Relaxed structures from a DFT study of Al on Mo's site paired with one Mo vacancy in Al8Mo3 (C2/m)

They can include metastable forms and reference structures, such as a clean host or a free molecule. Learned potentials proposed many of the starting structures, and made any amorphous part.

A periodic cell (Al73Mo25), relaxed in r2SCAN:
98
Lattice="0 10.8969 0 7.2788 0 9.8477 6.4837 -5.4485 -9.8477" pbc="T T T"
Al 5.748 -3.627 -8.108
Al 5.746 -0.001 -8.127
Al 5.747 3.624 -8.108
Al 7.672 -1.871 -7.154
Al 7.672 1.869 -7.154
Al 7.687 5.447 -7.208
Mo 4.98 -1.805 -6.459
Mo 4.98 1.803 -6.459
Mo 4.972 5.447 -6.495
Al 6.881 -0.001 -5.576
Al 6.865 -3.766 -5.399
Al 6.865 3.764 -5.399
Al 4.118 -0.001 -4.601
Al 8.908 -1.752 -4.497
Al 8.908 1.75 -4.497
Al 4.216 3.699 -4.519
Al 8.849 5.447 -4.483
Al 4.216 7.196 -4.519
Al 6.117 -1.75 -3.759
Al 6.117 1.747 -3.76
Mo 10.81 -0.001 -3.452
Mo 10.675 -3.608 -3.351
Mo 10.675 3.606 -3.351
Mo 6.103 5.448 -3.328
Al 7.973 -3.597 -2.739
Al 3.413 -1.818 -2.652
Al 3.414 1.816 -2.652
Al 7.973 3.595 -2.739
Al 3.458 5.448 -2.654
Al 9.813 -1.707 -1.818
Al 5.273 -0.001 -1.783
Al 9.813 1.705 -1.818
Al 5.343 3.495 -1.789
Al 9.869 5.447 -1.765
Al 5.343 7.4 -1.789
Al 11.829 -3.605 -0.902
Al 7.236 -1.692 -0.919
Al 11.835 -0.001 -0.913
Al 7.236 1.69 -0.919
Al 2.702 3.632 -0.858
Al 11.829 3.603 -0.902
Al 7.232 5.448 -0.901
Al 2.702 7.263 -0.858
Al 2.697 -0.001 -0.838
Mo 9.168 -3.599 -0.019
Mo 0.01 3.634 -0.003
Mo 9.168 3.597 -0.019
Mo 4.601 5.447 0
Mo 13.754 5.447 0.005
Mo 0.01 7.261 -0.003
Mo 9.162 -0.001 0.075
Mo 4.555 1.803 0.103
Mo 4.555 9.092 0.103
Al 11.082 -1.803 0.874
Al 6.471 -0.001 0.925
Al 1.921 1.824 0.879
Al 11.082 1.801 0.874
Al 6.495 3.593 0.859
Al 1.915 5.447 0.896
Al 11.074 5.447 0.852
Al 6.495 7.302 0.859
Al 1.921 9.071 0.879
Al 8.442 5.447 1.717
Al 8.434 -1.818 1.768
Al 3.88 -0.001 1.833
Al 8.434 1.816 1.768
Al 3.891 3.644 1.789
Al 3.892 7.251 1.79
Al 10.327 -0.001 2.692
Al 5.777 1.815 2.74
Al 10.346 3.642 2.694
Al 5.794 5.447 2.71
Al 10.346 7.253 2.694
Al 5.777 9.08 2.74
Mo 7.673 -0.001 3.393
Mo 3.063 1.825 3.389
Mo 7.677 3.634 3.362
Mo 3.046 5.447 3.394
Mo 7.677 7.26 3.362
Mo 3.063 9.07 3.389
Al 9.525 -1.853 4.504
Al 4.939 -0.001 4.539
Al 9.525 1.85 4.504
Al 4.975 3.619 4.505
Al 9.499 5.447 4.508
Al 4.975 7.276 4.505
Al 6.961 1.81 5.348
Al 6.948 5.447 5.349
Al 6.961 9.085 5.348
Mo 8.842 -0.001 6.509
Mo 8.835 3.618 6.506
Mo 8.835 7.277 6.506
Al 6.09 -0.001 7.13
Al 6.12 3.631 7.122
Al 6.12 7.264 7.122
Al 7.99 1.811 8.092
Al 8.001 5.447 8.073
Al 7.99 9.084 8.092

A periodic cell (Al73Mo25), relaxed in r2SCAN:
98
Lattice="0 10.8969 0 7.2788 0 9.8477 6.4837 -5.4485 -9.8477" pbc="T T T"
Mo 6.48 5.443 -9.845
Al 5.741 -3.631 -8.113
Al 5.739 0 -8.105
Al 5.741 3.612 -8.12
Al 7.665 -1.868 -7.186
Al 7.679 5.494 -7.205
Al 7.644 1.817 -7.106
Mo 4.974 -1.818 -6.492
Mo 4.973 5.443 -6.503
Mo 4.994 1.807 -6.434
Al 6.871 -0.164 -5.423
Al 6.856 3.819 -5.434
Al 6.828 -3.659 -5.33
Al 8.872 1.946 -4.596
Al 4.198 3.721 -4.55
Al 8.801 -1.909 -4.511
Al 4.206 -0.095 -4.545
Al 8.851 5.46 -4.483
Al 4.252 7.268 -4.49
Al 6.069 1.839 -3.861
Al 10.677 0.163 -3.686
Mo 10.711 3.628 -3.409
Mo 10.691 -3.641 -3.331
Mo 6.12 -1.808 -3.341
Mo 6.107 5.423 -3.335
Al 8.012 -3.648 -2.664
Al 3.437 -1.812 -2.679
Al 7.993 0.099 -2.688
Al 3.39 1.82 -2.702
Al 8.081 3.57 -2.665
Al 3.43 5.44 -2.684
Al 9.889 -1.697 -1.812
Al 5.353 0.176 -1.799
Al 5.351 3.455 -1.797
Al 9.902 5.395 -1.747
Al 5.318 7.263 -1.75
Al 11.825 -3.62 -0.891
Al 7.262 -1.784 -0.889
Al 2.701 0.01 -0.871
Al 11.773 0.051 -0.89
Al 11.761 3.546 -0.926
Al 2.692 3.634 -0.874
Al 7.256 5.408 -0.882
Al 2.672 7.253 -0.889
Al 7.33 1.816 -0.785
Mo 9.18 -3.628 -0.009
Mo 4.586 -1.806 -0.004
Mo 13.753 -1.811 0.005
Mo 13.744 1.799 -0.018
Mo 9.16 3.638 0.041
Mo 4.59 5.432 -0.006
Mo 9.133 -0.031 0.078
Mo 4.554 1.823 0.109
Al 11.068 -1.804 0.867
Al 6.492 0.012 0.882
Al 1.918 1.825 0.861
Al 11.031 1.799 0.876
Al 6.485 3.636 0.917
Al 11.08 5.428 0.857
Al 1.913 5.454 0.887
Al 6.502 7.252 0.872
Al 1.903 9.067 0.871
Al 8.455 5.446 1.748
Al 3.883 7.259 1.736
Al 8.452 -1.819 1.754
Al 3.872 -0.002 1.774
Al 8.45 1.817 1.769
Al 3.88 3.654 1.791
Al 10.34 -0.015 2.713
Al 5.78 1.786 2.707
Al 10.338 3.636 2.705
Al 10.36 7.268 2.698
Al 5.788 9.128 2.66
Al 5.767 5.453 2.778
Mo 3.059 9.08 3.328
Mo 7.676 -0.001 3.374
Mo 3.079 1.827 3.37
Mo 7.659 3.634 3.383
Mo 3.075 5.464 3.418
Mo 7.655 7.268 3.359
Al 4.981 7.437 4.415
Al 9.512 -1.845 4.512
Al 4.944 -0.011 4.532
Al 9.54 1.815 4.51
Al 4.954 3.524 4.479
Al 9.533 5.477 4.497
Al 6.954 1.781 5.34
Al 7.021 5.443 5.309
Al 6.959 9.139 5.333
Mo 8.829 0.007 6.503
Mo 8.803 3.628 6.492
Mo 8.789 7.261 6.496
Al 6.089 3.626 7.108
Al 6.125 7.309 7.073
Al 6.098 -0.013 7.153
Al 7.991 1.814 8.1
Al 7.942 5.438 8.063
Al 7.999 9.09 8.092

A periodic cell (Al73Mo25), relaxed in r2SCAN:
98
Lattice="0 10.8969 0 7.2788 0 9.8477 6.4837 -5.4485 -9.8477" pbc="T T T"
Mo 6.473 -1.801 -9.826
Mo 6.473 1.798 -9.826
Mo 6.481 5.447 -9.815
Al 5.771 -3.623 -8.091
Al 5.771 3.62 -8.091
Al 5.733 -0.002 -8.039
Al 7.699 5.448 -7.238
Al 7.6 -1.72 -6.958
Al 7.599 1.716 -6.955
Mo 4.903 -1.856 -6.47
Mo 4.904 1.852 -6.47
Mo 4.965 5.447 -6.482
Al 6.838 -3.804 -5.392
Al 6.839 3.803 -5.395
Al 3.981 -0.001 -4.649
Al 8.977 -1.965 -4.533
Al 8.975 1.965 -4.536
Al 4.224 3.664 -4.511
Al 8.873 5.447 -4.474
Al 4.225 7.23 -4.511
Al 6.26 -1.388 -4.274
Al 6.248 1.411 -4.25
Al 10.728 0 -3.824
Mo 10.728 -3.667 -3.335
Mo 10.728 3.664 -3.335
Mo 6.121 5.447 -3.321
Mo 8.044 0.002 -3.031
Al 8.027 -3.627 -2.671
Al 3.394 -1.776 -2.656
Al 3.396 1.773 -2.656
Al 8.027 3.622 -2.672
Al 3.454 5.447 -2.666
Al 9.824 -1.645 -1.883
Al 5.434 -0.003 -1.947
Al 9.825 1.644 -1.881
Al 5.357 3.467 -1.851
Al 5.359 7.425 -1.85
Al 9.9 5.447 -1.722
Al 11.832 -3.598 -0.879
Al 7.297 -1.661 -0.947
Al 7.296 1.659 -0.946
Al 11.832 3.595 -0.878
Al 2.7 3.65 -0.87
Al 7.238 5.446 -0.883
Al 2.7 7.244 -0.87
Al 2.689 -0.001 -0.817
Al 11.828 -0.002 -0.839
Mo 9.174 -3.612 -0.017
Mo 4.57 1.803 0.031
Mo 9.174 3.609 -0.016
Mo 4.614 5.447 -0.035
Mo 4.57 9.09 0.028
Mo 9.169 -0.001 0.103
Al 6.494 3.594 0.83
Al 6.494 7.3 0.829
Al 11.063 -1.814 0.882
Al 6.477 -0.001 0.875
Al 11.063 1.811 0.882
Al 1.9 1.895 0.915
Al 1.906 5.448 0.945
Al 11.081 5.447 0.858
Al 1.899 8.999 0.915
Al 8.431 5.447 1.718
Al 8.434 -1.821 1.75
Al 3.861 -0.001 1.759
Al 8.433 1.818 1.75
Al 3.889 3.648 1.766
Al 3.89 7.247 1.766
Al 10.313 -0.001 2.673
Al 5.781 1.767 2.656
Al 10.327 3.647 2.686
Al 5.773 5.447 2.734
Al 10.326 7.247 2.685
Al 5.782 9.127 2.656
Mo 7.658 -0.002 3.36
Mo 3.075 1.818 3.361
Mo 7.649 3.629 3.36
Mo 7.649 7.266 3.36
Mo 3.075 9.077 3.361
Mo 3.144 5.447 3.482
Al 5.027 3.46 4.425
Al 5.027 7.435 4.425
Al 9.486 -1.867 4.486
Al 4.962 -0.001 4.512
Al 9.486 1.864 4.486
Al 9.532 5.447 4.507
Al 7.034 5.447 5.323
Al 6.957 1.762 5.353
Al 6.957 9.133 5.353
Mo 8.801 -0.001 6.507
Mo 8.804 3.627 6.505
Mo 8.804 7.267 6.506
Al 6.109 3.616 7.116
Al 6.109 7.279 7.116
Al 6.116 -0.001 7.176
Al 8.01 1.816 8.128
Al 7.971 5.447 8.086
Al 8.009 9.079 8.128

A periodic cell (Al73Mo25), relaxed in r2SCAN:
98
Lattice="0 10.8969 0 7.2788 0 9.8477 6.4837 -5.4485 -9.8477" pbc="T T T"
Mo 6.488 -1.804 -9.825
Mo 6.494 1.81 -9.827
Al 5.739 -3.626 -8.122
Al 5.744 0.012 -8.088
Al 5.756 3.633 -8.116
Al 7.698 5.461 -7.253
Al 7.653 -1.877 -7.15
Al 7.704 1.897 -7.09
Mo 4.957 5.455 -6.503
Mo 4.98 -1.821 -6.446
Mo 4.989 1.84 -6.436
Al 6.906 0.013 -5.528
Al 6.851 -3.809 -5.417
Al 6.853 3.825 -5.434
Al 4.053 -0.007 -4.617
Al 8.912 -1.938 -4.541
Al 4.194 3.719 -4.529
Al 8.875 5.427 -4.483
Al 4.19 7.194 -4.531
Al 10.57 0.181 -3.902
Al 6.045 -1.782 -3.821
Al 6 1.773 -3.831
Mo 10.712 -3.667 -3.331
Mo 10.74 3.619 -3.316
Mo 6.109 5.465 -3.342
Mo 7.906 0.025 -3.035
Al 8.072 3.456 -2.867
Al 8.047 -3.66 -2.665
Al 3.427 -1.801 -2.652
Al 3.419 1.81 -2.66
Al 3.445 5.455 -2.653
Al 9.799 -1.594 -1.938
Al 9.803 1.627 -1.852
Al 5.395 0.004 -1.813
Al 5.341 3.512 -1.799
Al 5.342 7.378 -1.769
Al 9.89 5.412 -1.746
Al 7.284 -1.662 -0.95
Al 11.82 -3.586 -0.905
Al 2.721 0.007 -0.854
Al 7.275 1.69 -0.933
Al 2.696 3.647 -0.866
Al 11.832 3.585 -0.894
Al 7.255 5.374 -0.928
Al 2.7 7.259 -0.86
Al 11.832 0 -0.84
Mo 9.173 -3.612 -0.038
Mo 0.007 0.005 0.008
Mo 9.179 3.59 -0.004
Mo 4.606 5.448 -0.008
Mo 9.17 0.001 0.117
Mo 4.571 1.82 0.081
Mo 4.572 9.09 0.076
Al 11.078 5.446 0.839
Al 6.499 7.28 0.826
Al 11.067 -1.807 0.88
Al 6.487 0.011 0.896
Al 1.922 1.84 0.861
Al 11.073 1.812 0.89
Al 6.49 3.601 0.862
Al 1.918 5.457 0.92
Al 1.93 9.068 0.875
Al 8.43 -1.822 1.744
Al 8.426 5.449 1.703
Al 3.879 0.01 1.786
Al 8.435 1.821 1.771
Al 3.882 3.651 1.784
Al 3.873 7.26 1.807
Al 5.79 9.124 2.648
Al 10.334 0.001 2.697
Al 5.783 1.782 2.695
Al 10.335 3.645 2.686
Al 5.762 5.463 2.748
Al 10.333 7.257 2.68
Mo 3.074 9.134 3.344
Mo 7.681 -0.001 3.381
Mo 3.067 1.82 3.371
Mo 7.654 3.641 3.371
Mo 3.052 5.418 3.439
Mo 7.661 7.269 3.353
Al 4.933 7.49 4.399
Al 9.502 -1.859 4.497
Al 4.956 -0.017 4.525
Al 9.501 1.863 4.505
Al 4.981 3.5 4.459
Al 9.504 5.454 4.487
Al 7.003 5.475 5.308
Al 6.958 9.106 5.35
Al 6.944 1.774 5.361
Mo 8.829 0.003 6.508
Mo 8.806 3.638 6.5
Mo 8.813 7.268 6.502
Al 6.056 3.671 7.079
Al 6.094 7.256 7.104
Al 6.101 -0.015 7.165
Al 7.979 1.825 8.093
Al 7.953 5.45 8.074
Al 8.005 9.083 8.106

A periodic cell (Al73Mo25), relaxed in r2SCAN:
98
Lattice="0 10.8969 0 7.2788 0 9.8477 6.4837 -5.4485 -9.8477" pbc="T T T"
Mo 6.508 1.817 -9.813
Al 5.738 -3.63 -8.132
Al 5.746 0.006 -8.098
Al 5.74 3.632 -8.11
Al 7.669 -1.868 -7.189
Al 7.66 5.501 -7.219
Al 7.642 1.826 -7.12
Mo 4.985 -1.824 -6.491
Mo 4.969 5.458 -6.505
Mo 4.984 1.826 -6.443
Al 6.889 -0.138 -5.418
Al 6.877 3.81 -5.432
Al 6.811 -3.654 -5.335
Al 4.191 3.75 -4.554
Al 8.798 -1.945 -4.53
Al 4.206 -0.102 -4.549
Al 8.905 1.941 -4.549
Al 8.81 5.505 -4.529
Al 4.255 7.261 -4.483
Al 5.996 1.849 -3.907
Al 10.719 0.037 -3.844
Mo 10.671 -3.647 -3.315
Mo 6.135 -1.809 -3.335
Mo 6.119 5.427 -3.33
Al 7.942 0.131 -2.773
Al 3.449 -1.817 -2.672
Al 3.396 1.825 -2.708
Al 7.945 3.485 -2.678
Al 3.435 5.449 -2.673
Al 8.03 -3.651 -2.636
Mo 9.907 1.67 -1.959
Al 9.921 5.268 -1.863
Al 9.898 -1.649 -1.824
Al 5.345 0.187 -1.818
Al 5.338 3.452 -1.797
Al 5.332 7.261 -1.745
Al 11.813 -3.635 -0.904
Al 7.276 -1.768 -0.888
Al 2.701 0.005 -0.882
Al 11.823 0.083 -0.887
Al 11.784 3.521 -0.887
Al 2.697 3.635 -0.875
Al 7.273 5.399 -0.876
Al 2.673 7.263 -0.887
Al 7.307 1.805 -0.769
Mo 9.193 -3.637 -0.029
Mo 4.604 -1.8 -0.013
Mo 4.596 5.435 -0.001
Mo 13.753 5.437 -0.009
Mo 9.154 0 0.101
Mo 4.56 1.82 0.111
Mo 9.146 3.637 0.072
Al 1.913 1.825 0.847
Al 11.065 5.431 0.846
Al 11.076 -1.799 0.861
Al 6.5 -0.006 0.888
Al 11.055 1.812 0.904
Al 6.482 3.646 0.928
Al 1.92 5.458 0.889
Al 6.501 7.259 0.875
Al 1.912 9.073 0.87
Al 3.859 -0.006 1.741
Al 3.873 7.269 1.727
Al 8.458 -1.836 1.763
Al 8.452 1.821 1.823
Al 3.876 3.652 1.788
Al 8.443 5.468 1.767
Al 10.347 -0.019 2.716
Al 5.784 1.763 2.694
Al 10.336 3.657 2.709
Al 10.368 7.263 2.699
Al 5.777 9.139 2.684
Al 5.755 5.465 2.793
Mo 3.047 9.1 3.322
Mo 7.681 -0.012 3.39
Mo 3.085 1.805 3.362
Mo 7.653 3.642 3.4
Mo 3.075 5.464 3.41
Mo 7.639 7.281 3.393
Al 4.942 7.483 4.426
Al 9.552 -1.849 4.512
Al 4.909 -0.019 4.545
Al 9.557 1.82 4.513
Al 4.969 3.475 4.454
Al 9.525 5.483 4.511
Al 7.012 5.424 5.346
Al 7.066 9.142 5.337
Al 6.974 1.779 5.354
Mo 8.851 0.006 6.497
Mo 8.828 3.628 6.496
Mo 8.8 7.265 6.487
Al 6.023 7.335 7.025
Al 6.089 -0.033 7.123
Al 6.112 3.613 7.101
Al 7.977 1.81 8.083
Al 7.955 5.461 8.062
Al 7.949 9.077 8.063
Mo 7.272 3.647 9.841

A periodic cell (Al73Mo25), relaxed in r2SCAN:
98
Lattice="0 10.8969 0 7.2788 0 9.8477 6.4837 -5.4485 -9.8477" pbc="T T T"
Mo 6.469 -1.817 -9.758
Al 5.761 -3.638 -8.106
Al 5.761 0.003 -8.106
Al 5.742 3.631 -8.113
Al 7.69 -1.817 -7.188
Al 7.673 1.756 -7.183
Al 7.673 5.506 -7.184
Mo 4.986 -1.817 -6.486
Mo 5.002 1.746 -6.478
Mo 5.002 5.515 -6.477
Al 6.891 3.631 -5.653
Al 6.847 -3.523 -5.389
Al 6.847 -0.112 -5.388
Al 8.864 -1.817 -4.489
Al 4.204 -0.098 -4.542
Al 8.884 1.798 -4.532
Al 8.885 5.464 -4.533
Al 4.204 7.361 -4.542
Al 5.965 2.009 -3.883
Al 5.967 5.256 -3.884
Mo 10.71 -3.639 -3.352
Mo 10.71 0.004 -3.352
Mo 10.653 3.631 -3.357
Mo 6.071 -1.818 -3.307
Al 3.399 2.089 -2.862
Al 3.398 5.17 -2.868
Al 7.912 3.632 -2.801
Al 7.98 -3.65 -2.75
Al 7.979 0.014 -2.748
Al 3.435 -1.818 -2.638
Al 9.861 -1.818 -1.767
Al 5.3 0.175 -1.822
Al 9.845 1.824 -1.77
Mo 5.354 3.637 -1.835
Al 9.846 5.438 -1.769
Al 5.299 7.085 -1.823
Al 11.869 -3.638 -0.886
Al 7.218 -1.819 -0.905
Al 11.869 0.003 -0.886
Al 2.697 0.092 -0.92
Al 7.223 1.91 -0.857
Al 11.847 3.631 -0.881
Al 7.225 5.353 -0.856
Al 2.697 7.168 -0.92
Al 2.751 3.632 -0.772
Mo 4.602 -1.819 -0.033
Mo 0.015 0.015 -0.022
Mo 9.163 0.013 -0.007
Mo 0.015 7.247 -0.022
Mo 9.163 7.248 -0.007
Mo 4.566 1.815 0.124
Mo 9.218 3.631 0.06
Mo 4.568 5.447 0.125
Al 11.083 -1.818 0.833
Al 1.918 9.079 0.835
Al 6.483 0.016 0.863
Al 1.915 1.818 0.883
Al 11.095 1.825 0.895
Al 6.486 3.631 0.932
Al 1.915 5.444 0.883
Al 11.095 5.437 0.896
Al 6.483 7.246 0.865
Al 8.425 -1.818 1.714
Al 3.857 -0.02 1.757
Al 8.451 1.821 1.762
Al 3.872 3.631 1.847
Al 8.451 5.44 1.763
Al 3.858 7.282 1.758
Al 10.361 -0.065 2.641
Al 10.361 7.327 2.642
Al 5.754 1.786 2.722
Al 5.755 5.475 2.723
Al 5.774 9.079 2.7
Al 10.408 3.63 2.827
Mo 7.667 -0.014 3.358
Mo 3.071 1.804 3.399
Mo 7.699 3.63 3.435
Mo 3.071 5.458 3.4
Mo 7.667 7.275 3.359
Mo 3.05 9.079 3.361
Al 9.562 1.64 4.412
Al 9.562 5.62 4.412
Al 9.494 -1.817 4.513
Al 4.925 -0.044 4.514
Al 4.96 3.631 4.52
Al 4.925 7.306 4.514
Al 6.866 1.686 5.303
Al 6.866 5.575 5.304
Al 6.939 9.079 5.364
Al 8.596 3.629 5.947
Mo 8.814 0.022 6.504
Mo 8.814 7.24 6.504
Al 6.067 3.631 7.136
Al 6.119 -0.012 7.175
Al 6.119 7.274 7.175
Al 8.03 1.991 8.027
Al 8.03 5.271 8.027
Al 8.032 9.079 8.096
